Relaxed structures from a DFT study of interstitial O in amorphous In-Zn oxide (In:Zn = 5:1)

They can include metastable forms and reference structures, such as a clean host or a free molecule. Learned potentials proposed many of the starting structures, and made any amorphous part.

A periodic cell (In60O103Zn12), relaxed in r2SCAN:
175
Lattice="13.2983 0 0 0 13.2983 0 0 0 13.2983" pbc="T T T"
In 2.925 0.838 0.015
O 8.242 12.685 0.022
O 5.906 11.199 0.108
In 12.524 5.347 0.259
In 0.737 11.694 0.341
Zn 6.262 13.112 0.27
O 11.06 6.884 0.393
In 7.93 10.433 0.388
In 6.797 5.456 0.473
In 4.24 7.515 0.481
O 0.775 0.671 0.603
O 0.525 3.748 0.565
O 8.632 8.391 0.556
O 3.24 2.707 0.82
In 10.917 9.017 0.751
O 2.908 12.172 0.806
O 0.637 6.792 0.925
O 12.981 9.819 0.953
In 10.145 13.053 0.956
O 2.91 8.97 1.084
O 10.065 10.93 1.257
O 3.384 5.535 1.414
O 11.492 1.375 1.728
O 5.95 7.141 1.687
O 6.147 1.038 1.76
Zn 10.501 3.376 1.768
In 5.079 2.739 1.893
O 8.617 5.743 1.903
In 1.893 3.834 2.125
O 6.105 4.508 2.284
O 11.679 4.812 2.349
Zn 10.499 6.378 2.421
In 7.897 7.812 2.509
O 0.74 11.819 2.497
O 7.61 9.99 2.551
In 0.131 0.607 2.67
O 8.99 2.657 2.672
Zn 2.728 11.836 2.748
In 1.242 7.245 2.78
O 10.217 8.35 2.845
Zn 4.786 5.958 2.876
Zn 12.98 10.251 2.929
O 9.255 13.001 2.869
In 7.537 1.041 3.218
O 0.838 2.425 3.322
In 9.516 10.791 3.312
O 3.63 3.168 3.432
In 7.857 4.403 3.426
O 1.092 5.268 3.567
O 3.05 7.368 3.734
O 0.054 8.555 3.781
O 4.045 10.899 3.831
O 2.818 0.082 3.891
In 10.436 1.304 3.851
O 12.002 13.256 3.972
O 6.403 12.712 4.112
In 6.346 10.538 4.188
O 11.422 10.477 4.194
O 6.551 2.7 4.326
In 12.426 4.615 4.341
O 7.629 6.66 4.311
O 11.019 6.217 4.638
O 5.638 8.675 4.563
In 2.29 1.897 4.757
O 11.344 2.904 4.816
O 4.75 5.555 4.798
In 11.473 8.327 4.766
In 3.612 9.07 4.758
In 2.589 5.577 5.042
In 4.469 12.799 5.025
O 8.681 1.1 5.082
O 8.348 10.844 5.095
In 4.811 3.464 5.217
O 8.573 4.291 5.335
Zn 6.047 7.001 5.408
In 11.984 12.027 5.586
In 9.144 6.197 5.75
O 4.19 1.408 5.879
In 7.653 12.754 5.861
O 2.709 3.711 5.965
O 9.731 8.253 6.029
O 0.818 1.389 6.188
In 7.663 2.655 6.27
O 0 4.765 6.27
O 5.528 11.54 6.35
O 2.065 6.813 6.521
O 11.046 0.321 6.628
O 0.318 11.535 6.708
In 11.187 2.375 6.776
O 12.411 8.21 6.793
O 3.385 9.33 6.756
Zn 9.098 10.034 6.799
O 10.92 10.877 7.12
O 5.741 3.612 7.154
O 6.828 0.936 7.281
In 1.065 3.212 7.328
O 5.648 7.114 7.31
O 9.303 2.79 7.52
In 0.19 6.504 7.457
O 8.437 11.886 7.602
In 1.288 13.238 7.589
In 4.696 1.711 7.909
O 8.944 6.139 7.899
In 3.435 7.511 7.876
In 12.702 10.014 7.92
In 10.424 7.649 7.987
In 4.174 10.778 8.056
In 10.267 12.613 8.224
O 12.401 2.749 8.313
O 2.501 1.845 8.383
In 5.81 5.275 8.491
Zn 6.837 8.402 8.471
O 8.679 9.009 8.501
O 2.472 11.83 8.548
In 6.723 12.377 8.575
O 4.765 12.979 8.64
O 11.872 6.143 8.827
O 6.07 10.279 8.967
O 1.382 7.222 9.087
O 1.017 4.218 9.213
O 3.967 5.932 9.33
O 11.376 8.926 9.35
O 0.373 0.217 9.445
In 8.942 2.669 9.471
O 3.738 8.889 9.479
O 10.034 0.851 9.692
O 7.193 4.082 9.701
O 0.489 10.35 9.653
In 12.192 4.165 9.848
O 6.643 6.927 9.824
O 4.995 2.148 9.942
In 8.503 5.786 10.009
O 11.224 11.757 9.983
In 1.642 2.29 10.271
O 10.098 4.192 10.325
O 9.768 11.578 10.3
In 1.819 8.87 10.355
In 1.847 5.663 10.492
In 9.473 9.413 10.467
In 1.623 12.022 10.474
O 6.904 12.754 10.622
In 4.595 0.18 10.677
In 12.04 0.402 10.715
In 11.893 7.279 10.716
In 4.749 7.373 10.78
O 9.751 7.233 10.857
In 6.027 10.584 11.112
O 4.119 11.491 11.12
O 12.928 2.325 11.171
Zn 12.393 10.339 11.189
O 2.485 0.587 11.276
In 8.832 0.02 11.389
In 6.286 2.798 11.351
O 2.602 3.904 11.363
O 12.918 5.529 11.402
O 8.278 2.166 11.487
O 0.05 8.472 11.509
O 7.885 10.001 11.63
O 2.636 7.257 11.746
O 13.162 12.116 11.823
O 10.88 9.515 12.035
Zn 9.466 3.718 12.178
O 4.993 8.913 12.218
O 1.896 10.356 12.158
O 8.269 5.296 12.285
O 10.761 0.526 12.417
O 5.107 6.086 12.463
O 4.999 0.921 12.578
Zn 9.304 6.897 12.801
In 3.772 4.45 12.9
O 5.762 3.622 13.135
In 3.851 10.568 13.082
O 11.024 3.658 13.224
In 1.147 8.513 13.236
In 12.592 2.15 13.259

A periodic cell (In60O103Zn12), relaxed in HSE06:
175
Lattice="13.2983 0 0 0 13.2983 0 0 0 13.2983" pbc="T T T"
In 2.872 0.802 0.019
O 8.24 12.664 0.003
O 5.913 11.15 0.137
In 12.535 5.354 0.259
In 0.737 11.665 0.344
Zn 6.255 13.068 0.311
O 11.06 6.876 0.387
In 7.934 10.414 0.378
In 6.8 5.423 0.462
In 4.28 7.515 0.476
O 0.754 0.657 0.6
O 0.515 3.755 0.594
O 8.633 8.382 0.559
In 10.916 9.012 0.748
O 3.225 2.692 0.796
O 2.868 12.128 0.818
O 0.638 6.803 0.935
O 12.989 9.805 0.943
In 10.122 13.045 0.944
O 2.939 8.952 1.039
O 10.061 10.924 1.263
O 3.398 5.504 1.405
O 11.49 1.36 1.714
O 5.965 7.09 1.679
O 6.207 1.045 1.768
In 5.067 2.684 1.83
Zn 10.526 3.374 1.782
O 8.607 5.721 1.912
In 1.906 3.804 2.133
O 6.137 4.423 2.238
O 11.684 4.823 2.375
Zn 10.494 6.374 2.393
In 7.91 7.797 2.498
O 0.713 11.822 2.498
O 7.623 9.974 2.551
In 0.095 0.591 2.659
O 9.015 2.659 2.706
Zn 4.807 5.849 2.828
In 1.199 7.226 2.803
O 10.226 8.33 2.829
Zn 2.718 11.845 2.77
Zn 12.955 10.247 2.923
O 9.253 13.011 2.859
In 7.541 1.048 3.255
O 0.885 2.362 3.296
In 9.498 10.818 3.31
O 3.664 3.115 3.406
In 7.859 4.385 3.43
O 1.098 5.245 3.569
O 2.973 7.41 3.783
O 0.002 8.541 3.765
O 4.059 10.901 3.842
In 10.429 1.311 3.854
O 2.818 0.044 3.965
O 11.991 13.28 4
In 6.343 10.546 4.148
O 6.392 12.709 4.137
O 11.391 10.49 4.193
O 7.637 6.684 4.304
O 6.564 2.696 4.361
In 12.409 4.639 4.37
O 5.631 8.707 4.574
O 11.015 6.223 4.677
In 2.295 1.878 4.764
O 11.356 2.904 4.824
O 4.738 5.536 4.752
In 11.449 8.332 4.758
In 3.615 9.089 4.77
In 2.589 5.59 5.038
O 8.687 1.083 5.095
O 8.326 10.862 5.09
In 4.473 12.801 5.069
In 4.803 3.443 5.21
O 8.516 4.322 5.354
Zn 6.025 7.006 5.367
In 11.964 12.027 5.591
In 9.138 6.213 5.744
O 4.188 1.415 5.909
O 2.7 3.711 5.923
In 7.636 12.756 5.879
O 9.735 8.266 6.029
O 0.842 1.407 6.217
In 7.656 2.654 6.28
O 0.022 4.795 6.271
O 5.502 11.582 6.414
O 2.093 6.777 6.556
O 11.069 0.312 6.666
O 0.295 11.544 6.707
In 11.2 2.354 6.773
O 12.417 8.23 6.794
O 3.392 9.341 6.764
Zn 9.09 10.047 6.799
O 10.913 10.885 7.131
O 5.713 3.621 7.158
O 6.82 0.942 7.279
In 1.08 3.236 7.329
O 5.646 7.12 7.283
O 9.312 2.771 7.501
In 0.2 6.532 7.452
O 8.42 11.908 7.619
In 1.257 13.24 7.596
In 4.678 1.725 7.943
O 8.99 6.162 7.883
In 3.443 7.529 7.88
In 12.698 10.027 7.921
In 10.443 7.676 7.973
In 4.159 10.791 8.073
In 10.257 12.607 8.235
O 12.398 2.803 8.29
O 2.496 1.889 8.41
In 5.805 5.307 8.449
Zn 6.83 8.427 8.477
O 8.682 9.016 8.506
O 2.471 11.858 8.544
In 6.693 12.393 8.578
O 4.757 13.024 8.702
O 11.891 6.174 8.824
O 6.052 10.295 8.975
O 1.384 7.23 9.088
O 1.018 4.227 9.22
O 3.983 5.947 9.32
O 11.373 8.935 9.35
O 0.341 0.193 9.439
In 9.021 2.675 9.452
O 3.731 8.887 9.48
O 7.235 4.13 9.627
O 0.498 10.344 9.64
O 10.048 0.842 9.693
In 12.208 4.203 9.825
O 6.639 6.928 9.802
O 5.034 2.157 9.984
In 8.521 5.819 9.964
O 11.198 11.758 10.001
In 1.644 2.309 10.288
O 10.12 4.216 10.305
O 9.779 11.581 10.322
In 1.818 8.871 10.353
In 1.853 5.676 10.476
In 9.476 9.42 10.467
In 1.61 12.034 10.461
O 6.915 12.75 10.621
In 4.624 0.204 10.741
In 12.041 0.383 10.74
In 11.897 7.292 10.709
O 9.756 7.235 10.847
In 4.747 7.369 10.777
In 6.037 10.586 11.115
O 4.153 11.497 11.136
O 12.936 2.301 11.182
In 6.368 2.967 11.241
Zn 12.399 10.33 11.189
O 2.474 0.589 11.266
In 8.822 0.032 11.382
O 8.296 2.197 11.43
O 2.588 3.93 11.365
O 12.898 5.537 11.402
O 0.057 8.465 11.511
O 7.88 9.974 11.628
O 2.632 7.252 11.723
O 13.17 12.102 11.831
O 10.88 9.492 12.034
O 1.903 10.348 12.137
Zn 9.499 3.743 12.156
O 4.999 8.899 12.201
O 8.259 5.29 12.273
O 10.735 0.504 12.411
O 5.103 6.077 12.461
O 4.902 0.802 12.691
Zn 9.305 6.901 12.782
In 3.771 4.438 12.891
O 5.755 3.603 13.063
In 3.852 10.563 13.064
O 11.035 3.656 13.235
In 1.169 8.498 13.225
In 12.607 2.163 13.264

A periodic cell (In60O103Zn12, charge -1, net moment 1 μB), relaxed in r2SCAN:
175
Lattice="13.2983 0 0 0 13.2983 0 0 0 13.2983" pbc="T T T"
O 5.922 11.259 0.002
In 12.512 5.365 0.223
Zn 6.322 13.18 0.187
O 11.032 6.909 0.331
In 7.871 10.399 0.345
In 0.672 11.759 0.313
O 0.822 0.719 0.499
O 0.499 3.74 0.494
In 6.818 5.469 0.453
In 4.254 7.54 0.454
O 8.501 8.352 0.508
In 10.94 9.037 0.727
O 2.942 12.21 0.74
O 3.28 2.708 0.812
In 10.148 13.038 0.817
O 0.617 6.814 0.899
O 13.001 9.823 0.95
O 2.942 9.001 1.055
O 9.872 10.847 1.12
O 12.112 12.409 1.216
O 3.343 5.601 1.395
Zn 10.447 3.46 1.637
O 11.469 1.585 1.713
O 5.911 7.157 1.701
O 6.103 0.979 1.763
O 8.576 5.762 1.88
In 5.064 2.703 2.006
In 1.832 3.758 2.086
O 6.045 4.53 2.248
O 11.649 4.857 2.302
Zn 10.452 6.41 2.362
O 8.917 2.748 2.527
In 7.841 7.853 2.49
In 0.052 0.492 2.552
O 7.571 10.018 2.587
O 0.968 11.787 2.579
Zn 2.905 11.928 2.733
In 1.272 7.216 2.756
O 10.21 8.378 2.783
O 9.304 13.035 2.777
Zn 4.728 5.966 2.868
Zn 13.11 10.282 2.935
In 7.559 1.024 3.173
O 0.861 2.281 3.237
In 9.536 10.796 3.205
O 3.559 3.25 3.437
In 7.804 4.415 3.379
O 1.066 5.231 3.52
In 10.502 1.434 3.663
O 3.054 7.401 3.749
O 0.039 8.52 3.724
O 3.2 0.231 3.755
O 4.196 10.962 3.829
O 12.046 0.116 4.083
O 11.454 10.501 4.091
O 6.431 2.667 4.231
In 12.363 4.658 4.321
O 7.62 6.735 4.282
O 6.66 12.749 4.327
In 6.466 10.61 4.35
O 10.95 6.235 4.595
In 2.264 1.818 4.718
In 11.464 8.345 4.714
O 5.692 8.754 4.691
In 3.662 9.148 4.719
O 11.306 2.962 4.839
O 4.714 5.558 4.804
O 8.778 1.38 4.903
In 2.534 5.526 5.025
O 8.55 10.912 5.091
In 4.693 12.913 5.073
In 4.756 3.471 5.222
O 8.313 4.392 5.346
Zn 6.029 7 5.382
In 11.926 12.009 5.532
In 9.105 6.232 5.737
O 4.152 1.449 5.938
In 8.379 12.915 5.885
O 2.645 3.657 5.976
O 9.755 8.272 6.02
O 0.774 1.338 6.149
In 7.572 2.669 6.226
O 0.018 4.815 6.202
O 5.421 11.485 6.432
O 10.589 0.15 6.501
O 2.078 6.751 6.527
O 0.376 11.464 6.489
In 11.033 2.197 6.723
O 12.44 8.19 6.738
O 3.259 9.324 6.718
Zn 9.152 10.039 6.817
O 7.037 0.834 7.103
O 11.028 10.797 7.103
O 5.655 3.576 7.177
In 0.94 3.189 7.271
O 5.646 7.109 7.293
In 0.192 6.498 7.443
O 9.237 2.895 7.454
In 1.044 13.174 7.592
O 8.542 11.811 7.687
In 3.449 7.501 7.833
In 12.851 9.985 7.815
O 8.948 6.187 7.875
In 4.421 1.822 7.954
In 10.446 7.688 7.992
In 4.062 10.763 8.014
O 12.305 2.778 8.179
In 6.635 12.336 8.25
O 2.245 1.774 8.429
In 10.485 12.433 8.386
In 5.798 5.285 8.475
Zn 6.856 8.425 8.466
O 8.709 9.03 8.514
O 4.728 13.11 8.547
O 2.41 11.95 8.556
O 11.867 6.182 8.822
O 12.612 12.969 8.819
O 6.005 10.264 8.895
O 1.383 7.216 9.059
O 0.988 4.238 9.182
O 3.965 5.947 9.316
O 11.452 8.996 9.32
In 8.899 2.653 9.403
O 3.72 8.905 9.432
O 9.995 0.872 9.621
O 0.569 10.316 9.596
O 7.166 4.099 9.664
In 12.154 4.173 9.768
O 6.643 6.947 9.801
O 4.803 2.271 9.959
In 8.507 5.803 9.974
In 1.748 2.456 10.344
O 10.075 4.181 10.255
In 1.834 8.819 10.342
In 9.56 9.62 10.409
O 10.222 11.686 10.36
O 6.843 12.713 10.402
In 1.769 5.71 10.507
In 1.811 11.893 10.543
In 4.653 0.191 10.589
In 11.991 0.356 10.665
In 11.85 7.329 10.746
O 9.725 7.296 10.788
In 4.759 7.383 10.755
O 13.004 2.243 11.025
In 6.046 10.63 11.004
O 4.064 11.516 11.044
Zn 12.437 10.319 11.095
O 2.457 0.598 11.181
In 8.811 13.183 11.17
In 6.254 2.817 11.306
O 8.226 2.131 11.399
O 2.607 4.023 11.412
O 12.903 5.541 11.357
O 0.095 8.451 11.497
O 7.927 10.103 11.559
O 13.228 12.118 11.607
O 2.663 7.276 11.734
O 10.972 9.428 11.983
Zn 9.428 3.673 12.099
O 8.279 5.3 12.239
O 5.014 8.959 12.158
O 1.9 10.367 12.166
O 10.869 0.729 12.386
O 5.03 0.948 12.479
O 5.138 6.118 12.453
Zn 9.274 6.95 12.72
In 3.825 4.477 12.95
O 5.79 3.632 13.111
O 11.024 3.724 13.106
In 3.876 10.593 13.062
In 2.948 0.857 13.244
In 12.545 2.139 13.154
In 1.156 8.548 13.248
O 8.263 12.757 13.152

A periodic cell (In60O103Zn12, charge -1, net moment 1 μB), relaxed in HSE06:
175
Lattice="13.2983 0 0 0 13.2983 0 0 0 13.2983" pbc="T T T"
O 5.938 11.218 0.022
In 12.519 5.365 0.226
Zn 6.317 13.15 0.216
O 11.042 6.913 0.327
In 7.882 10.371 0.334
In 0.694 11.715 0.32
In 6.818 5.445 0.447
O 0.786 0.686 0.506
O 0.48 3.732 0.525
In 4.287 7.528 0.451
O 8.489 8.337 0.511
In 10.956 9.042 0.723
O 2.899 12.161 0.748
O 3.255 2.693 0.782
In 10.12 13.049 0.815
O 0.633 6.804 0.906
O 13.029 9.793 0.945
O 2.973 8.979 1.014
O 9.863 10.841 1.128
O 12.092 12.368 1.137
O 3.371 5.571 1.375
O 11.476 1.585 1.731
Zn 10.487 3.455 1.667
O 5.925 7.106 1.693
O 6.142 0.989 1.779
In 5.047 2.668 1.929
O 8.569 5.747 1.891
In 1.836 3.723 2.095
O 6.087 4.449 2.212
O 11.659 4.881 2.329
Zn 10.449 6.413 2.333
In 0.029 0.481 2.548
In 7.849 7.834 2.483
O 8.939 2.743 2.556
O 7.58 9.995 2.586
O 0.933 11.786 2.585
Zn 4.752 5.861 2.823
In 1.227 7.193 2.776
O 10.221 8.368 2.767
Zn 2.881 11.922 2.761
O 9.289 13.036 2.763
Zn 13.099 10.262 2.938
In 7.558 1.034 3.207
O 0.908 2.224 3.228
In 9.521 10.806 3.205
O 3.599 3.201 3.404
In 7.821 4.389 3.383
O 1.076 5.207 3.526
In 10.5 1.426 3.663
O 13.296 8.499 3.722
O 3.179 0.185 3.837
O 2.981 7.43 3.787
O 4.197 10.945 3.83
O 12.022 0.086 4.066
O 11.429 10.502 4.096
O 6.464 2.672 4.285
In 12.349 4.675 4.347
O 7.63 6.759 4.285
In 6.451 10.618 4.296
O 6.636 12.743 4.336
O 10.954 6.243 4.638
In 2.269 1.803 4.738
In 11.443 8.347 4.712
O 5.686 8.782 4.705
In 3.661 9.151 4.727
O 11.336 2.945 4.833
O 4.706 5.542 4.759
O 8.794 1.357 4.913
In 2.543 5.543 5.017
O 8.528 10.93 5.082
In 4.693 12.925 5.118
In 4.752 3.454 5.209
O 8.311 4.41 5.351
Zn 6.013 7.009 5.351
In 11.909 12.006 5.537
In 9.104 6.249 5.733
O 2.629 3.658 5.926
In 8.361 12.913 5.897
O 4.159 1.466 5.967
O 9.76 8.289 6.022
O 0.798 1.342 6.187
In 7.575 2.674 6.228
O 0.015 4.831 6.214
O 10.608 0.155 6.516
O 0.348 11.478 6.505
O 5.374 11.523 6.486
O 2.103 6.703 6.564
In 11.043 2.197 6.711
O 12.448 8.211 6.747
O 3.263 9.316 6.72
Zn 9.146 10.062 6.82
O 7.038 0.836 7.087
O 11.021 10.815 7.122
O 5.635 3.595 7.177
In 0.949 3.207 7.273
O 5.643 7.115 7.269
O 9.243 2.869 7.444
In 0.198 6.52 7.435
In 1.027 13.169 7.609
O 8.524 11.836 7.696
In 3.457 7.505 7.837
In 12.84 10 7.824
O 8.991 6.212 7.862
In 4.411 1.854 7.988
In 10.462 7.72 7.979
In 4.045 10.752 8.022
O 12.297 2.812 8.159
In 6.609 12.363 8.258
O 2.261 1.832 8.449
In 5.801 5.32 8.435
In 10.478 12.451 8.394
Zn 6.855 8.46 8.481
O 8.72 9.043 8.522
O 2.42 11.971 8.559
O 4.737 13.176 8.607
O 11.88 6.21 8.816
O 12.608 12.98 8.842
O 5.988 10.285 8.907
O 1.38 7.21 9.063
O 0.972 4.242 9.188
O 3.991 5.961 9.307
O 11.451 9.004 9.328
In 8.973 2.671 9.394
O 3.711 8.9 9.427
O 10.009 0.875 9.644
O 7.209 4.16 9.598
O 0.59 10.309 9.582
In 12.16 4.207 9.737
O 6.644 6.961 9.783
In 8.523 5.847 9.938
O 4.862 2.292 9.996
O 10.096 4.216 10.24
In 1.832 8.81 10.336
In 1.721 2.458 10.358
In 9.569 9.636 10.414
O 10.195 11.699 10.352
O 6.848 12.711 10.411
In 1.746 5.713 10.507
In 1.84 11.889 10.547
In 4.683 0.229 10.643
In 12.006 0.333 10.697
In 11.856 7.333 10.732
O 9.74 7.297 10.791
In 4.758 7.378 10.75
O 13.004 2.222 11.042
In 6.051 10.641 11.009
Zn 12.469 10.301 11.107
O 4.082 11.533 11.059
O 2.443 0.603 11.177
In 6.333 2.987 11.209
In 8.799 13.193 11.154
O 8.239 2.179 11.352
O 2.585 4.034 11.403
O 12.892 5.547 11.357
O 0.096 8.441 11.499
O 7.924 10.088 11.555
O 13.259 12.096 11.613
O 2.653 7.265 11.713
O 10.971 9.445 11.99
Zn 9.457 3.712 12.085
O 5.017 8.948 12.14
O 1.917 10.34 12.141
O 8.262 5.304 12.23
O 10.895 0.726 12.408
O 5.133 6.109 12.444
O 4.934 0.839 12.581
Zn 9.279 6.953 12.712
In 3.815 4.464 12.925
O 5.776 3.623 13.047
In 3.884 10.582 13.049
O 11.029 3.734 13.124
O 8.27 12.771 13.127
In 2.898 0.817 13.247
In 12.535 2.142 13.163
In 1.184 8.517 13.235

A periodic cell (In60O103Zn12, charge -2), relaxed in r2SCAN:
175
Lattice="13.2983 0 0 0 13.2983 0 0 0 13.2983" pbc="T T T"
In 12.481 5.384 0.229
Zn 6.368 13.164 0.16
O 10.995 6.939 0.335
In 7.859 10.345 0.336
In 6.826 5.38 0.438
In 0.583 11.783 0.364
O 0.804 0.739 0.462
O 0.467 3.756 0.48
In 4.259 7.469 0.477
O 8.271 8.256 0.49
In 11.085 9.061 0.75
O 2.844 12.142 0.716
In 10.299 12.914 0.83
O 3.299 2.642 0.913
O 0.606 6.811 0.905
O 2.999 8.976 1.045
O 13.14 9.764 0.963
O 9.828 10.747 1.096
O 3.31 5.524 1.373
O 12.146 12.246 1.446
Zn 10.434 3.469 1.634
O 6.179 0.947 1.731
O 11.449 1.658 1.732
O 5.863 6.996 1.749
O 8.509 5.7 1.919
In 1.798 3.811 2.055
O 5.967 4.278 2.167
O 11.606 4.899 2.297
Zn 10.378 6.424 2.348
In 4.869 2.366 2.362
In 13.257 0.485 2.522
O 8.9 2.73 2.535
In 7.739 7.833 2.48
O 7.53 10.004 2.612
O 10.219 8.39 2.749
Zn 2.951 12.125 2.724
Zn 4.712 5.709 2.815
In 1.152 7.293 2.781
O 1.049 11.905 2.788
O 9.367 12.989 2.784
Zn 13.053 10.461 2.916
In 7.63 0.952 3.106
O 0.885 2.259 3.186
In 9.504 10.76 3.19
In 7.702 4.308 3.337
O 3.585 0.58 3.456
O 3.452 3.434 3.543
O 1.001 5.276 3.513
In 10.498 1.46 3.653
O 13.265 8.641 3.716
O 2.91 7.478 3.802
O 4.101 11.126 3.942
O 11.401 10.547 4.111
O 12.076 0.252 4.201
O 6.282 2.55 4.266
In 12.328 4.701 4.321
O 7.602 6.864 4.319
O 6.714 12.728 4.308
In 6.465 10.605 4.41
O 10.902 6.251 4.607
O 5.563 8.8 4.623
In 2.269 1.848 4.67
In 11.431 8.377 4.701
In 3.545 9.241 4.704
O 11.231 3.034 4.83
O 4.698 5.592 4.781
O 8.754 1.386 4.88
In 2.505 5.555 4.985
In 4.777 12.991 5.045
O 8.541 10.894 5.111
In 4.718 3.53 5.321
O 8.05 4.457 5.341
Zn 5.957 7.064 5.327
In 11.92 12.036 5.528
In 9.053 6.237 5.713
In 8.396 12.911 5.881
O 4.048 1.412 5.965
O 2.648 3.711 6.036
O 9.753 8.286 6.02
O 0.825 1.352 6.133
In 7.553 2.647 6.218
O 0.005 4.821 6.204
O 5.462 11.522 6.432
O 10.569 0.161 6.518
O 2.093 6.733 6.547
O 0.377 11.486 6.479
In 11.076 2.193 6.689
O 12.449 8.19 6.737
O 3.248 9.35 6.733
Zn 9.163 10.046 6.829
O 7.023 0.822 7.079
O 11.04 10.808 7.11
O 5.627 3.546 7.225
In 0.96 3.204 7.278
O 5.652 7.14 7.266
O 9.261 2.908 7.383
In 0.211 6.5 7.452
In 1.063 13.183 7.589
O 8.559 11.825 7.697
O 8.98 6.188 7.847
In 3.462 7.511 7.832
In 12.869 9.995 7.798
In 4.375 1.788 7.979
In 10.475 7.694 7.965
In 4.086 10.784 8.009
O 12.322 2.781 8.165
In 6.661 12.349 8.278
In 5.823 5.326 8.428
In 10.505 12.436 8.397
O 2.229 1.764 8.45
Zn 6.869 8.45 8.473
O 8.729 9.029 8.518
O 2.422 11.951 8.549
O 4.748 13.099 8.584
O 11.884 6.179 8.819
O 12.638 12.971 8.818
O 6.027 10.275 8.889
O 1.406 7.187 9.081
O 1.016 4.228 9.207
In 9.01 2.665 9.345
O 3.998 5.939 9.315
O 11.466 8.996 9.317
O 3.758 8.887 9.429
O 7.242 4.133 9.542
O 10.053 0.878 9.618
O 0.589 10.303 9.573
In 12.195 4.165 9.781
O 6.665 6.947 9.78
In 8.546 5.833 9.948
O 4.819 2.254 9.963
O 10.115 4.21 10.228
In 1.863 8.813 10.331
In 1.754 2.444 10.376
In 9.597 9.633 10.411
O 10.237 11.698 10.366
O 6.88 12.725 10.428
In 1.808 5.686 10.547
In 1.846 11.872 10.549
In 4.691 0.19 10.638
In 12.033 0.334 10.677
In 11.873 7.316 10.726
O 9.749 7.316 10.789
In 4.782 7.357 10.773
O 12.998 2.251 11.021
In 6.062 10.611 11.01
O 4.095 11.499 11.027
In 6.352 2.94 11.119
Zn 12.487 10.282 11.093
O 2.455 0.58 11.167
In 8.858 13.22 11.207
O 8.28 2.158 11.315
O 12.915 5.536 11.367
O 2.635 3.989 11.463
O 0.107 8.428 11.49
O 7.945 10.07 11.545
O 13.254 12.081 11.614
O 2.674 7.264 11.742
O 10.998 9.449 12.005
Zn 9.437 3.698 12.069
O 1.957 10.288 12.08
O 8.296 5.317 12.205
O 5.045 8.93 12.16
O 10.905 0.696 12.391
O 5.131 6.076 12.464
O 4.941 0.833 12.564
Zn 9.245 7.009 12.708
O 5.892 3.6 12.939
In 3.926 4.325 13.001
In 3.88 10.565 13.05
O 11.011 3.743 13.095
In 12.522 2.146 13.163
In 1.234 8.505 13.215
O 8.329 12.758 13.178
In 2.905 0.824 13.256
O 5.935 11.235 13.287
